Relaxed structures from a DFT study of F on O's site in amorphous In-Ga-Zn oxide (In:Ga:Zn = 5:1:3)

They can include metastable forms and reference structures, such as a clean host or a free molecule. Learned potentials proposed many of the starting structures, and made any amorphous part.

A periodic cell (FGa8In40O95Zn24, charge +1), relaxed in r2SCAN:
168
Lattice="12.9606 0 0 0 12.9606 0 0 0 12.9606" pbc="T T T"
O 10.488 2.24 0.077
O 2.083 4.754 0.429
In 2.293 6.928 0.377
Zn 7.992 11.735 0.412
In 11.538 0.415 0.535
In 6.587 4.044 0.454
O 4.543 10.347 0.636
Zn 11.23 3.935 0.727
O 4.759 5.07 0.847
O 6.671 7.667 0.8
O 0.518 0.98 0.906
Ga 3.656 3.523 0.901
O 8.944 9.912 0.896
O 10.529 5.783 1.045
Zn 1.14 11.887 1.118
O 6.461 12.734 1.212
O 9.851 12.337 1.259
O 5.345 2.49 1.351
O 11.676 9.02 1.544
O 0.681 6.759 1.721
Zn 3.03 9.536 1.696
O 2.847 12.737 1.748
Ga 10.525 10.56 1.751
Zn 11.722 7.045 1.977
O 3.517 7.543 2.038
O 12.431 3.639 2.171
In 1.124 4.753 2.309
O 7.304 4.94 2.266
In 5.417 6.418 2.291
In 7.793 8.759 2.338
Zn 5.445 11.298 2.259
Zn 1.769 1.377 2.377
O 2.737 3.134 2.518
Zn 9.215 5.526 2.474
O 1.477 10.446 2.544
Zn 9.385 0.633 2.646
In 6.019 1.188 2.834
O 11.882 11.284 2.84
O 11.183 1.295 3.051
O 8.005 1.767 3.293
O 4.043 10.204 3.317
O 8.869 7.221 3.404
F 9.599 9.889 3.4
O 6.912 10.419 3.381
In 12.825 9.451 3.502
Ga 11.568 2.989 3.643
Zn 7.366 3.642 3.71
O 6.235 7.756 3.668
In 2.787 11.898 3.727
O 10.09 4.145 3.804
O 5.007 12.691 3.8
In 2.675 7.182 3.922
O 11.741 7.503 3.909
O 1.099 0.465 4.002
O 4.396 5.682 4.113
O 1.576 5.432 4.178
In 3.922 3.669 4.31
In 11.739 12.632 4.34
O 5.738 2.674 4.409
O 9.578 12.536 4.443
In 5.289 9.368 4.697
O 1.159 8.306 4.819
In 10.097 8.262 4.932
In 8.266 11.024 4.971
O 12.664 2.94 5.136
In 7.487 6.825 5.143
Zn 8.525 1.062 5.156
O 11.481 9.858 5.32
O 7.517 4.715 5.354
Ga 0.855 1.49 5.538
O 2.393 2.919 5.452
O 3.806 8.083 5.521
O 8.133 8.974 5.51
Zn 12.716 7.097 5.61
O 3.171 12.17 5.744
In 9.641 4.491 5.776
In 5.193 12.567 5.913
In 1.084 4.5 5.976
O 7.325 12.686 5.971
O 12.384 0.267 6.177
O 9.441 6.633 6.208
O 8.667 2.497 6.34
O 12.209 5.437 6.419
In 4.435 6.175 6.392
O 5.62 10.466 6.46
O 4.62 4.105 6.603
O 1.139 10.532 6.633
In 6.49 3.097 6.664
O 2.337 6.237 6.841
O 6.244 7.098 6.807
In 2.097 8.61 6.795
Ga 12.386 9.966 6.91
O 5.158 1.373 7.103
Zn 3.469 2.469 7.143
O 1.751 1.316 7.185
Zn 7.265 9.48 7.212
O 12.92 8.22 7.406
O 8.766 10.731 7.405
In 1.952 12.188 7.486
O 9.952 4.362 7.806
Zn 8.017 12.462 7.861
Zn 11.64 12.935 7.953
O 1.123 4.073 8.203
O 11.547 10.949 8.197
In 11.998 4.526 8.336
In 9.297 2.407 8.428
In 9.564 6.481 8.364
O 3.142 9.037 8.516
O 9.71 0.34 8.593
O 10.358 8.383 8.648
O 3.658 12.071 8.647
O 7.162 2.817 8.684
Ga 9.942 10.158 8.692
In 4.787 10.34 8.671
O 11.838 2.491 8.897
In 2.309 5.75 8.887
O 6.498 9.17 8.916
In 6.287 7.135 8.951
O 6.465 12.213 8.989
O 0.472 12.879 9.026
In 1.095 2.011 9.064
O 4.405 6.237 9.066
In 4.919 0.692 9.172
O 3.389 2.172 9.23
O 7.846 5.826 9.275
In 12.335 8.024 9.546
O 11.257 6.027 9.611
O 1.272 7.196 9.901
In 7.429 4.004 10.412
O 9.747 10.627 10.447
O 9.408 2.909 10.489
O 0.449 9.835 10.513
Zn 9.841 12.554 10.508
In 2.409 8.85 10.557
O 2.727 4.864 10.745
Zn 3.844 3.21 10.778
O 4.163 10.078 10.836
In 0.137 11.882 10.831
Zn 6.87 11.892 10.839
In 11.49 2.536 11.015
Ga 4.457 5.943 10.966
O 0.742 2.47 11.09
O 5.422 4.371 11.133
O 6.12 7.207 11.132
O 5.159 0.076 11.307
O 11.502 0.358 11.263
O 11.965 7.799 11.642
Zn 1.08 4.33 11.737
O 9.102 7.616 11.739
O 8.362 12.87 11.728
In 10.704 6.215 11.815
O 3.673 7.387 11.833
Zn 8.888 9.535 11.787
O 12.017 4.48 11.91
O 7.048 10.319 11.95
O 1.924 12.412 11.861
Zn 8.814 1.766 12.09
O 7.061 2.482 12.123
In 5.424 8.961 12.202
In 3.796 11.706 12.182
O 8.027 5.082 12.252
Ga 7.556 6.84 12.253
Zn 1.756 1.343 12.376
O 3.409 2.339 12.47
In 12.799 9.3 12.71
Zn 5.739 1.174 12.795
O 1.884 8.994 12.875
O 12.492 11.375 12.941

A periodic cell (FGa8In40O95Zn24, charge +1), relaxed in HSE06:
168
Lattice="12.9606 0 0 0 12.9606 0 0 0 12.9606" pbc="T T T"
O 10.515 2.226 0.048
In 11.539 0.386 0.447
O 2.083 4.771 0.436
In 2.304 6.931 0.397
Zn 8.011 11.739 0.413
In 6.575 4.042 0.454
O 4.525 10.354 0.607
Zn 11.258 3.924 0.727
O 6.672 7.67 0.809
O 0.49 0.965 0.905
Ga 3.653 3.521 0.907
O 4.763 5.06 0.878
O 8.947 9.928 0.912
O 10.54 5.779 1.048
Zn 1.113 11.885 1.165
O 6.475 12.734 1.216
O 5.343 2.479 1.337
O 9.889 12.349 1.265
O 11.69 9.04 1.536
O 0.69 6.75 1.726
Zn 3.027 9.544 1.698
Ga 10.533 10.565 1.768
O 2.812 12.745 1.785
Zn 11.734 7.058 1.976
O 3.515 7.543 2.058
O 12.431 3.655 2.201
Zn 5.442 11.307 2.248
In 1.127 4.757 2.308
O 7.306 4.933 2.256
In 5.414 6.418 2.3
In 7.792 8.753 2.332
Zn 1.736 1.381 2.389
O 2.729 3.139 2.517
Zn 9.216 5.532 2.479
Zn 9.409 0.659 2.648
O 1.471 10.437 2.572
In 6.013 1.195 2.824
O 11.879 11.278 2.88
O 11.161 1.343 3.137
O 7.989 1.766 3.289
O 4.047 10.226 3.307
O 8.855 7.232 3.407
F 9.607 9.885 3.401
O 6.91 10.399 3.363
In 12.819 9.453 3.522
Ga 11.574 3.03 3.686
Zn 7.328 3.647 3.707
O 6.227 7.749 3.676
In 2.784 11.906 3.732
O 10.098 4.178 3.839
O 5.026 12.7 3.798
In 2.665 7.174 3.927
O 11.732 7.516 3.909
O 1.088 0.479 4.022
O 4.391 5.671 4.114
O 1.591 5.423 4.173
In 3.906 3.666 4.301
In 11.726 12.661 4.34
O 5.71 2.678 4.389
O 9.565 12.527 4.438
In 5.271 9.364 4.676
O 1.161 8.302 4.821
In 10.088 8.258 4.933
In 8.247 11.023 4.934
Zn 8.495 1.055 5.143
O 12.681 2.966 5.165
In 7.482 6.844 5.151
O 7.489 4.734 5.344
O 11.49 9.812 5.344
O 2.405 2.933 5.468
O 3.798 8.081 5.504
O 8.14 8.989 5.504
Ga 0.841 1.502 5.551
Zn 12.712 7.114 5.615
O 3.177 12.181 5.733
In 9.572 4.489 5.781
In 5.195 12.564 5.9
In 1.108 4.514 5.984
O 7.322 12.655 5.961
O 12.368 0.277 6.174
O 9.43 6.636 6.216
O 8.614 2.496 6.34
O 12.263 5.461 6.446
In 4.441 6.165 6.355
O 5.599 10.459 6.431
O 4.634 4.107 6.614
O 1.15 10.532 6.646
In 6.475 3.099 6.679
O 2.368 6.231 6.844
O 6.232 7.077 6.804
In 2.097 8.606 6.788
Ga 12.399 9.965 6.922
O 5.167 1.359 7.104
Zn 3.478 2.466 7.148
O 1.747 1.316 7.185
Zn 7.25 9.512 7.203
O 12.942 8.23 7.423
O 8.765 10.714 7.438
In 1.958 12.197 7.469
O 9.969 4.352 7.782
Zn 8.022 12.45 7.855
Zn 11.641 12.929 7.95
O 1.139 4.077 8.208
O 11.545 10.945 8.198
In 12.012 4.527 8.32
In 9.275 2.423 8.425
In 9.58 6.472 8.368
O 3.123 9.014 8.512
O 9.705 0.367 8.581
O 3.658 12.039 8.627
O 7.173 2.872 8.683
O 10.376 8.367 8.662
Ga 9.953 10.139 8.701
In 4.756 10.302 8.652
O 11.863 2.514 8.905
In 2.323 5.749 8.883
In 6.281 7.125 8.945
O 6.457 9.153 8.888
O 6.471 12.23 8.993
O 0.489 12.877 9.018
In 1.096 2.014 9.062
O 4.408 6.245 9.087
In 4.901 0.655 9.163
O 3.401 2.144 9.235
O 7.858 5.851 9.277
In 12.348 8.003 9.543
O 11.265 6.012 9.604
O 1.276 7.181 9.897
In 7.424 4.025 10.418
O 9.738 10.619 10.446
O 9.414 2.918 10.475
O 0.468 9.829 10.515
Zn 9.844 12.545 10.488
In 2.404 8.822 10.557
O 2.732 4.863 10.735
Zn 3.84 3.208 10.778
O 4.15 10.049 10.82
In 0.175 11.873 10.812
Zn 6.878 11.889 10.838
In 11.495 2.546 10.999
Ga 4.452 5.941 10.97
O 0.739 2.464 11.084
O 5.421 4.376 11.137
O 6.124 7.224 11.135
O 11.52 0.345 11.22
O 5.152 0.065 11.306
O 11.969 7.808 11.632
Zn 1.095 4.318 11.738
O 8.377 12.87 11.728
In 10.728 6.224 11.827
O 3.674 7.377 11.848
O 9.113 7.599 11.776
Zn 8.889 9.524 11.794
O 1.944 12.418 11.833
O 12.014 4.481 11.909
O 7.046 10.308 11.946
Zn 8.82 1.777 12.066
O 7.069 2.491 12.129
In 3.792 11.682 12.131
In 5.425 8.964 12.192
O 7.991 5.083 12.252
Ga 7.55 6.842 12.257
Zn 1.747 1.331 12.382
O 3.379 2.36 12.474
In 12.805 9.301 12.701
Zn 5.774 1.156 12.789
O 1.874 8.972 12.877
O 12.518 11.37 12.921

A periodic cell (FGa8In40O95Zn24, charge -1), relaxed in r2SCAN:
168
Lattice="12.9606 0 0 0 12.9606 0 0 0 12.9606" pbc="T T T"
O 10.48 2.187 0.121
In 11.587 0.354 0.367
O 2.094 4.731 0.442
In 2.234 6.906 0.373
Zn 7.993 11.771 0.424
In 6.845 3.846 0.748
O 4.529 10.284 0.65
Zn 11.214 3.891 0.816
O 4.912 5.012 0.773
O 6.648 7.711 0.79
O 0.539 0.966 0.886
Ga 3.728 3.555 0.863
O 8.932 9.99 0.935
O 10.544 5.766 1.099
O 6.376 12.693 1.073
Zn 1.082 11.897 1.226
O 9.915 12.431 1.24
O 5.269 2.438 1.416
O 11.692 9.127 1.537
O 2.915 12.645 1.506
O 0.598 6.642 1.669
Zn 2.999 9.517 1.72
Ga 10.525 10.65 1.782
Zn 11.702 7.147 1.946
O 3.465 7.5 2.041
O 7.997 2.546 2.154
Zn 5.417 11.312 2.21
Zn 9.306 1.079 2.297
Zn 1.919 1.395 2.251
O 12.396 3.416 2.258
In 1.064 4.652 2.309
In 5.403 6.413 2.251
In 7.763 8.756 2.337
O 7.276 5.214 2.356
O 2.773 3.18 2.496
Zn 9.236 5.629 2.539
O 1.459 10.504 2.594
In 6.296 1.131 2.766
O 11.774 11.38 3.006
O 4.02 10.205 3.319
O 6.823 10.382 3.31
F 9.594 9.894 3.373
O 8.034 0.181 3.536
O 8.873 7.312 3.468
In 12.812 9.569 3.583
Zn 7.516 3.749 3.676
O 6.181 7.74 3.689
In 2.874 11.95 3.705
O 4.986 12.781 3.744
O 10.582 1.35 3.777
Ga 11.488 2.942 3.797
O 1.399 0.539 3.898
O 10.176 4.304 3.854
In 2.647 7.113 3.925
O 11.652 7.647 3.858
O 4.297 5.608 4.061
In 4.131 3.533 4.248
O 1.25 5.53 4.189
O 6.004 2.616 4.397
In 5.262 9.363 4.711
In 8.191 11.266 4.687
O 1.125 8.276 4.798
In 10.976 12.221 4.761
In 10.062 8.391 5.025
Zn 8.747 1.049 5.123
O 12.732 2.848 5.167
Zn 12.761 6.817 5.206
In 7.495 6.892 5.158
O 7.603 4.767 5.346
Ga 0.726 1.269 5.436
O 2.563 3.001 5.419
O 11.495 9.919 5.432
O 3.78 8.034 5.507
O 8.104 9.133 5.491
O 3.25 12.124 5.747
In 9.7 4.61 5.817
In 5.269 12.596 5.869
In 1.131 4.388 5.971
O 12.368 0.054 6.104
O 7.409 12.715 6.106
O 8.77 2.504 6.298
O 12.186 5.363 6.335
In 4.447 6.113 6.347
O 9.443 6.747 6.294
O 5.612 10.489 6.446
O 4.773 4.077 6.573
O 1.16 10.482 6.636
In 6.602 3.044 6.651
O 2.351 6.164 6.816
O 6.228 7.061 6.798
In 2.062 8.53 6.798
Ga 12.432 9.906 7.028
O 1.693 1.313 7.055
O 5.176 1.362 7.113
Zn 3.505 2.448 7.076
Zn 7.296 9.604 7.21
In 1.97 12.182 7.411
O -0.001 8.193 7.533
O 9.939 4.41 7.844
O 8.775 10.67 7.782
Zn 8.039 12.428 7.938
Zn 11.646 12.882 7.938
O 1.111 4.068 8.188
In 12.002 4.552 8.303
O 11.606 10.91 8.317
In 9.36 2.412 8.436
In 9.556 6.496 8.455
O 3.121 9.01 8.515
O 9.76 0.337 8.62
O 3.605 12.04 8.649
O 7.259 2.818 8.669
In 4.758 10.332 8.674
O 10.399 8.344 8.826
O 11.805 2.519 8.868
In 2.312 5.742 8.881
In 6.268 7.124 8.934
O 6.445 9.15 8.88
Ga 10.027 10.118 8.929
O 0.474 12.886 8.945
In 1.082 1.997 8.992
O 6.427 12.207 9.027
O 4.364 6.289 9.065
In 4.855 0.645 9.176
O 3.331 2.15 9.153
O 7.836 5.836 9.338
In 12.379 7.959 9.619
O 11.28 5.971 9.671
O 1.305 7.145 9.984
O 9.42 2.897 10.526
In 7.39 3.975 10.456
Zn 9.848 12.536 10.517
In 2.445 8.832 10.565
O 0.474 9.796 10.553
Zn 3.816 3.191 10.706
O 2.702 4.838 10.735
O 10.008 10.6 10.7
In 0.178 11.859 10.739
O 5.369 4.344 10.914
O 4.135 10.106 10.873
Zn 6.795 11.912 10.893
O 0.73 2.482 11.037
In 11.49 2.564 11.005
Ga 4.455 5.932 10.965
O 6.103 7.185 11.141
O 11.549 0.37 11.177
O 5.09 0.064 11.312
O 1.969 12.5 11.612
Zn 1.082 4.319 11.741
O 11.995 7.734 11.719
O 8.367 12.861 11.707
O 9.081 7.579 11.838
In 10.689 6.181 11.876
O 3.651 7.359 11.853
Zn 8.912 9.519 11.88
O 7.072 10.294 11.913
O 12.011 4.443 12
Zn 8.769 1.761 12.103
O 7 2.475 12.102
In 5.429 8.974 12.182
Zn 1.761 1.335 12.306
O 7.999 5.029 12.315
Ga 7.51 6.78 12.291
In 3.726 11.748 12.329
O 3.422 2.348 12.435
In 12.792 9.322 12.693
Zn 5.586 1.238 12.773
O 1.864 8.983 12.945
O 12.579 11.403 12.914

A periodic cell (FGa8In40O95Zn24, charge -1), relaxed in HSE06:
168
Lattice="12.9606 0 0 0 12.9606 0 0 0 12.9606" pbc="T T T"
O 10.505 2.186 0.089
In 11.59 0.352 0.341
O 2.096 4.74 0.446
In 2.249 6.906 0.397
Zn 8.011 11.778 0.426
O 4.519 10.291 0.629
In 6.833 3.84 0.748
Zn 11.229 3.894 0.802
O 4.91 5 0.817
O 6.653 7.719 0.799
O 0.523 0.966 0.893
Ga 3.726 3.547 0.87
O 8.937 10.001 0.938
O 10.544 5.771 1.089
O 6.391 12.692 1.081
Zn 1.067 11.895 1.258
O 9.945 12.441 1.253
O 5.269 2.424 1.399
O 11.702 9.135 1.515
O 2.89 12.648 1.552
O 0.599 6.626 1.658
Zn 3 9.524 1.726
Ga 10.537 10.648 1.783
Zn 11.712 7.157 1.931
O 3.466 7.497 2.063
O 7.982 2.551 2.154
Zn 5.42 11.321 2.21
Zn 9.3 1.08 2.324
Zn 1.903 1.387 2.273
O 12.386 3.442 2.274
In 1.064 4.653 2.304
O 7.276 5.218 2.34
In 5.413 6.416 2.26
In 7.766 8.76 2.338
O 2.768 3.182 2.499
Zn 9.239 5.633 2.543
O 1.458 10.489 2.618
In 6.286 1.139 2.765
O 11.778 11.359 3.022
O 4.032 10.225 3.312
O 6.836 10.376 3.311
F 9.607 9.873 3.359
O 8.01 0.196 3.538
O 8.862 7.318 3.467
In 12.813 9.562 3.594
Zn 7.456 3.764 3.666
O 6.177 7.744 3.695
In 2.879 11.961 3.709
O 4.993 12.789 3.749
O 10.564 1.375 3.808
Ga 11.484 2.958 3.812
O 11.652 7.654 3.849
O 1.396 0.536 3.926
O 10.185 4.324 3.884
In 2.659 7.107 3.94
O 4.305 5.607 4.075
In 4.109 3.544 4.243
O 1.279 5.519 4.179
O 5.964 2.63 4.384
In 5.253 9.366 4.697
In 8.202 11.274 4.672
O 1.132 8.266 4.797
In 10.954 12.198 4.757
In 10.063 8.383 5.018
Zn 8.735 1.046 5.13
O 12.743 2.854 5.164
Zn 12.772 6.798 5.168
In 7.494 6.918 5.165
O 7.568 4.794 5.33
Ga 0.687 1.255 5.447
O 2.583 3.02 5.446
O 11.504 9.889 5.438
O 3.78 8.039 5.503
O 8.118 9.127 5.492
O 3.262 12.128 5.744
In 9.621 4.598 5.814
In 5.275 12.593 5.86
In 1.149 4.389 5.974
O 12.323 0.055 6.097
O 7.401 12.691 6.097
O 8.707 2.512 6.304
In 4.457 6.11 6.335
O 9.446 6.738 6.291
O 12.258 5.38 6.356
O 5.598 10.482 6.426
O 4.783 4.086 6.606
O 1.168 10.49 6.641
In 6.578 3.043 6.67
O 2.379 6.164 6.819
O 6.225 7.046 6.801
In 2.057 8.53 6.791
Ga 12.441 9.913 7.029
O 1.673 1.303 7.051
O 5.18 1.35 7.116
Zn 3.512 2.449 7.091
Zn 7.285 9.622 7.2
In 1.984 12.186 7.401
O 0.02 8.219 7.555
O 9.963 4.399 7.814
O 8.761 10.662 7.81
Zn 8.042 12.427 7.932
Zn 11.646 12.877 7.946
O 1.127 4.067 8.192
In 12.019 4.551 8.285
O 11.596 10.906 8.307
In 9.341 2.43 8.44
In 9.573 6.485 8.446
O 3.1 8.999 8.51
O 9.755 0.366 8.614
O 3.609 12.01 8.639
O 7.265 2.864 8.674
In 4.732 10.296 8.655
O 10.408 8.331 8.824
O 11.827 2.538 8.875
In 2.32 5.746 8.873
In 6.27 7.118 8.934
O 6.411 9.137 8.855
Ga 10.03 10.101 8.925
O 0.488 12.881 8.949
In 1.079 1.997 8.989
O 6.435 12.231 9.034
O 4.365 6.308 9.079
In 4.842 0.613 9.171
O 3.338 2.12 9.161
O 7.85 5.856 9.332
In 12.386 7.953 9.608
O 11.291 5.965 9.65
O 1.306 7.14 9.972
O 9.429 2.909 10.514
In 7.379 3.992 10.462
Zn 9.858 12.528 10.51
In 2.441 8.809 10.562
O 0.494 9.804 10.56
Zn 3.809 3.192 10.707
O 2.702 4.842 10.718
O 9.989 10.592 10.686
In 0.205 11.861 10.742
O 5.363 4.353 10.912
O 4.124 10.076 10.863
Zn 6.807 11.911 10.891
O 0.727 2.474 11.033
In 11.495 2.567 10.995
Ga 4.447 5.935 10.96
O 6.104 7.199 11.146
O 11.563 0.362 11.163
O 5.08 0.052 11.314
O 1.979 12.493 11.626
Zn 1.096 4.307 11.74
O 11.992 7.759 11.696
O 8.381 12.862 11.709
In 10.716 6.197 11.874
O 3.646 7.348 11.863
O 9.088 7.559 11.856
Zn 8.911 9.507 11.883
O 7.067 10.284 11.907
O 12.008 4.451 11.984
Zn 8.776 1.773 12.081
O 7.005 2.482 12.099
In 5.433 8.977 12.176
Zn 1.755 1.329 12.318
O 7.954 5.027 12.314
Ga 7.505 6.782 12.297
In 3.728 11.718 12.287
O 3.396 2.366 12.438
In 12.805 9.327 12.683
Zn 5.621 1.217 12.772
O 12.59 11.402 12.908
O 1.858 8.962 12.953

A periodic cell (Ga8In40O96Zn24), relaxed in r2SCAN:
168
Lattice="12.9606 0 0 0 12.9606 0 0 0 12.9606" pbc="T T T"
O 10.461 2.144 0.15
In 11.535 0.251 0.367
In 2.216 6.89 0.395
Zn 7.957 11.75 0.407
O 2.075 4.717 0.472
O 4.427 10.337 0.576
In 6.819 3.827 0.775
Zn 11.21 3.849 0.839
O 4.879 4.98 0.815
O 6.622 7.691 0.79
O 0.462 0.94 0.891
Ga 3.712 3.507 0.92
O 8.893 9.962 0.864
O 10.563 5.737 1.139
Zn 1.155 11.889 1.089
O 6.364 12.705 1.086
O 9.837 12.416 1.259
O 5.266 2.419 1.46
O 11.603 9.089 1.619
O 0.599 6.674 1.737
Zn 2.943 9.518 1.69
O 2.815 12.772 1.777
Ga 10.356 10.626 1.924
O 3.458 7.512 2.038
Zn 11.683 7.102 2.079
Zn 5.272 11.35 2.142
O 7.996 2.494 2.22
Zn 9.352 1.082 2.306
Zn 1.739 1.406 2.336
O 12.404 3.397 2.289
In 1.053 4.655 2.328
In 5.38 6.385 2.274
In 7.788 8.754 2.312
O 7.268 5.174 2.376
O 2.723 3.128 2.532
Zn 9.202 5.63 2.518
O 1.405 10.495 2.541
In 6.324 1.114 2.788
O 11.855 11.429 2.804
O 6.621 10.299 3.145
O 3.911 10.213 3.32
O 8.86 7.304 3.457
In 12.774 9.531 3.527
O 9.42 10.105 3.459
O 8.154 0.121 3.581
O 10.713 1.33 3.742
Zn 7.539 3.745 3.725
O 6.16 7.678 3.709
In 2.779 11.941 3.726
Ga 11.502 2.997 3.844
O 5.077 12.724 3.772
O 10.137 4.276 3.868
In 2.555 7.123 3.884
O 1.02 0.541 3.992
O 11.612 7.657 3.99
O 4.251 5.559 4.056
O 1.298 5.492 4.18
In 4.077 3.484 4.266
O 5.995 2.613 4.415
In 11.942 12.67 4.357
In 7.943 11.165 4.496
In 5.207 9.324 4.639
O 1.099 8.314 4.803
In 9.967 8.61 4.913
Zn 8.541 1.052 5.163
In 7.494 6.899 5.178
O 12.678 2.952 5.27
O 11.532 10.097 5.339
O 2.432 2.938 5.409
O 7.654 4.764 5.397
O 3.74 8.018 5.461
O 7.916 9.13 5.454
Ga 0.933 1.546 5.57
Zn 12.588 7.127 5.607
O 3.144 12.38 5.702
In 9.801 4.773 5.819
In 5.229 12.582 5.877
In 1.078 4.522 5.985
O 7.456 12.539 6.044
O 12.466 0.235 6.241
O 8.708 2.436 6.336
In 4.406 6.103 6.254
O 9.436 6.867 6.301
O 12.1 5.43 6.413
O 5.484 10.486 6.406
O 4.688 4.043 6.532
O 1.192 10.535 6.635
In 6.596 3.111 6.656
O 2.33 6.176 6.824
O 6.182 6.975 6.801
In 2.062 8.561 6.761
Ga 12.425 10.015 6.946
O 5.217 1.362 7.079
Zn 3.523 2.468 7.134
O 1.79 1.371 7.211
Zn 7.252 9.633 7.191
O 12.878 8.229 7.386
In 1.966 12.224 7.463
O 8.835 10.611 7.66
O 9.904 4.396 7.834
Zn 8.104 12.366 7.901
Zn 11.658 12.937 7.999
O 1.084 4.074 8.189
O 11.625 10.939 8.309
In 9.298 2.41 8.443
In 11.964 4.517 8.357
In 9.534 6.507 8.468
O 3.072 8.999 8.494
O 9.751 0.338 8.611
In 4.721 10.289 8.613
O 3.657 12.058 8.64
O 7.192 2.833 8.694
O 6.423 9.136 8.834
O 11.819 2.492 8.921
In 2.322 5.7 8.885
In 6.24 7.103 8.922
O 10.405 8.342 8.851
Ga 10.043 10.118 8.883
O 6.491 12.208 8.973
O 0.516 12.89 9.018
In 4.949 0.679 9.135
In 1.104 2.026 9.084
O 4.341 6.28 9.108
O 3.401 2.157 9.211
O 7.819 5.834 9.35
In 12.349 7.961 9.609
O 11.245 5.962 9.69
O 1.259 7.127 9.89
O 9.395 2.875 10.532
In 7.378 3.976 10.489
O 0.458 9.754 10.52
Zn 9.83 12.533 10.508
In 2.399 8.77 10.556
O 9.939 10.598 10.644
Zn 3.829 3.184 10.776
O 2.676 4.821 10.762
O 4.143 10.002 10.788
In 0.16 11.806 10.758
Zn 6.844 11.883 10.831
In 11.467 2.527 11.046
O 5.366 4.347 10.978
Ga 4.446 5.926 10.991
O 0.729 2.457 11.106
O 6.09 7.175 11.14
O 11.529 0.341 11.178
O 5.138 0.078 11.256
O 12.007 7.701 11.728
O 8.355 12.847 11.704
Zn 1.059 4.311 11.773
O 9.071 7.557 11.838
Zn 8.885 9.501 11.847
O 1.923 12.41 11.822
In 10.683 6.167 11.908
O 3.623 7.35 11.864
O 7.021 10.282 11.887
O 11.99 4.415 12.021
In 3.789 11.665 12.047
Zn 8.748 1.743 12.123
O 6.983 2.46 12.135
In 5.414 8.934 12.211
O 7.99 5.014 12.348
Ga 7.497 6.764 12.292
Zn 1.75 1.324 12.38
O 3.425 2.302 12.484
Zn 5.567 1.215 12.796
In 12.722 9.276 12.769
O 1.81 8.948 12.93
O 12.56 11.351 12.855
